Relaxed crystal structures

SrIn2S4 (Fddd), relaxed in r2SCAN+rVV10:
{"group": "Fddd", "origin": 2, "cell": {"a": 20.9, "b": 21.098, "c": 13.065}, "sites": [["Sr", "8a", 0.125, 0.125, 0.125], ["Sr", "8b", 0.125, 0.125, 0.625], ["Sr", "16e", 0.8717, 0.125, 0.125], ["In", "32h", -0.0008, 0.9879, 0.1258], ["In", "32h", -0.0001, 0.0536, 0.409], ["S", "32h", 0.0888, -0.0001, 0.0015], ["S", "32h", 0.0895, -0.0003, 0.4989], ["S", "32h", -0.0014, 0.0873, 0.2318], ["S", "32h", 0.0016, 0.0935, 0.7439]]}

BeIn2S4 (I-4), relaxed in r2SCAN+rVV10:
{"group": "I-4", "cell": {"a": 5.292, "c": 10.952}, "sites": [["Be", "2a", 0, 0, 0], ["In", "2b", 0, 0, 0.5], ["In", "2c", 0, 0.5, 0.25], ["S", "8g", 0.2408, 0.2021, 0.1214]]}

CaIn2S4 (Fddd), relaxed in r2SCAN+rVV10:
{"group": "Fddd", "origin": 2, "cell": {"a": 20.144, "b": 20.683, "c": 12.965}, "sites": [["Ca", "8a", 0.125, 0.125, 0.125], ["Ca", "8b", 0.125, 0.125, 0.625], ["Ca", "16e", 0.8711, 0.125, 0.125], ["In", "32h", -0.0007, 0.9882, 0.1269], ["In", "32h", 0.0001, 0.0539, 0.4076], ["S", "32h", 0.0918, 0.0005, 0.0016], ["S", "32h", 0.0926, -0.0008, 0.4985], ["S", "32h", -0.0016, 0.0909, 0.2305], ["S", "32h", 0.0019, 0.0931, 0.7387]]}

BeIn2S4 (Pc), relaxed in r2SCAN+rVV10:
{"group": "Pn", "cell": {"a": 7.462, "b": 6.637, "c": 6.22, "beta": 89.83}, "sites": [["Be", "2a", 0.25, 0.3317, 0], ["In", "2a", 0.7501, 0.3534, 0.0002], ["In", "2a", 0.0033, 0.8384, -0.0007], ["S", "2a", 0.2309, 0.3088, 0.3399], ["S", "2a", 0.7686, 0.3645, 0.398], ["S", "2a", 0.9772, 0.8361, 0.3971], ["S", "2a", 0.5252, 0.8146, 0.3603]]}

CaIn2S4 (I-4), relaxed in r2SCAN+rVV10:
{"group": "I-4", "cell": {"a": 6.571, "c": 8.173}, "sites": [["Ca", "2a", 0, 0, 0], ["In", "2b", 0, 0, 0.5], ["In", "2c", 0, 0.5, 0.25], ["S", "8g", 0.2747, 0.2722, 0.1561]]}

In2SCl4 (P-1), relaxed in r2SCAN+rVV10:
{"group": "P-1", "cell": {"a": 6.497, "b": 9.757, "c": 6.303, "alpha": 83.83, "beta": 110.09, "gamma": 108.31}, "sites": [["In", "2i", 0.1713, 0.3962, -0.0118], ["In", "2i", 0.3857, 0.8019, -0.0155], ["S", "2i", 0.9426, 0.3951, 0.2448], ["Cl", "2i", 0.7184, -0.0139, 0.2468], ["Cl", "2i", 0.5578, 0.601, 0.2454], ["Cl", "2i", 0.1614, 0.8008, 0.2517], ["Cl", "2i", 0.3507, 0.2129, 0.2291]]}

SrIn2S4 (Cccm), relaxed in r2SCAN+rVV10:
{"group": "Cccm", "cell": {"a": 6.543, "b": 10.41, "c": 10.544}, "sites": [["Sr", "4a", 0, 0, 0.25], ["In", "8l", 0.0034, 0.2772, 0], ["S", "8k", 0.25, 0.25, 0.1774], ["S", "8l", 0.7825, 0.0739, 0]]}

SrIn2S4 (I422), relaxed in r2SCAN+rVV10:
{"group": "I422", "cell": {"a": 7.455, "c": 6.46}, "sites": [["Sr", "2a", 0, 0, 0], ["In", "4c", 0, 0.5, 0], ["S", "8j", 0.1786, 0.6786, 0.25]]}

CaIn2S4 (Cccm), relaxed in r2SCAN+rVV10:
{"group": "Cccm", "cell": {"a": 6.521, "b": 10.1, "c": 10.181}, "sites": [["Ca", "4a", 0, 0, 0.25], ["In", "8l", 0.0041, 0.2823, 0], ["S", "8k", 0.25, 0.25, 0.1835], ["S", "8l", 0.7882, 0.069, 0]]}

CaIn2S4 (Cccm), relaxed in r2SCAN:
{"group": "Cccm", "cell": {"a": 6.544, "b": 10.208, "c": 10.258}, "sites": [["Ca", "4a", 0, 0, 0.25], ["In", "8l", 0.0036, 0.2813, 0], ["S", "8k", 0.25, 0.25, 0.1818], ["S", "8l", 0.7883, 0.0708, 0]]}
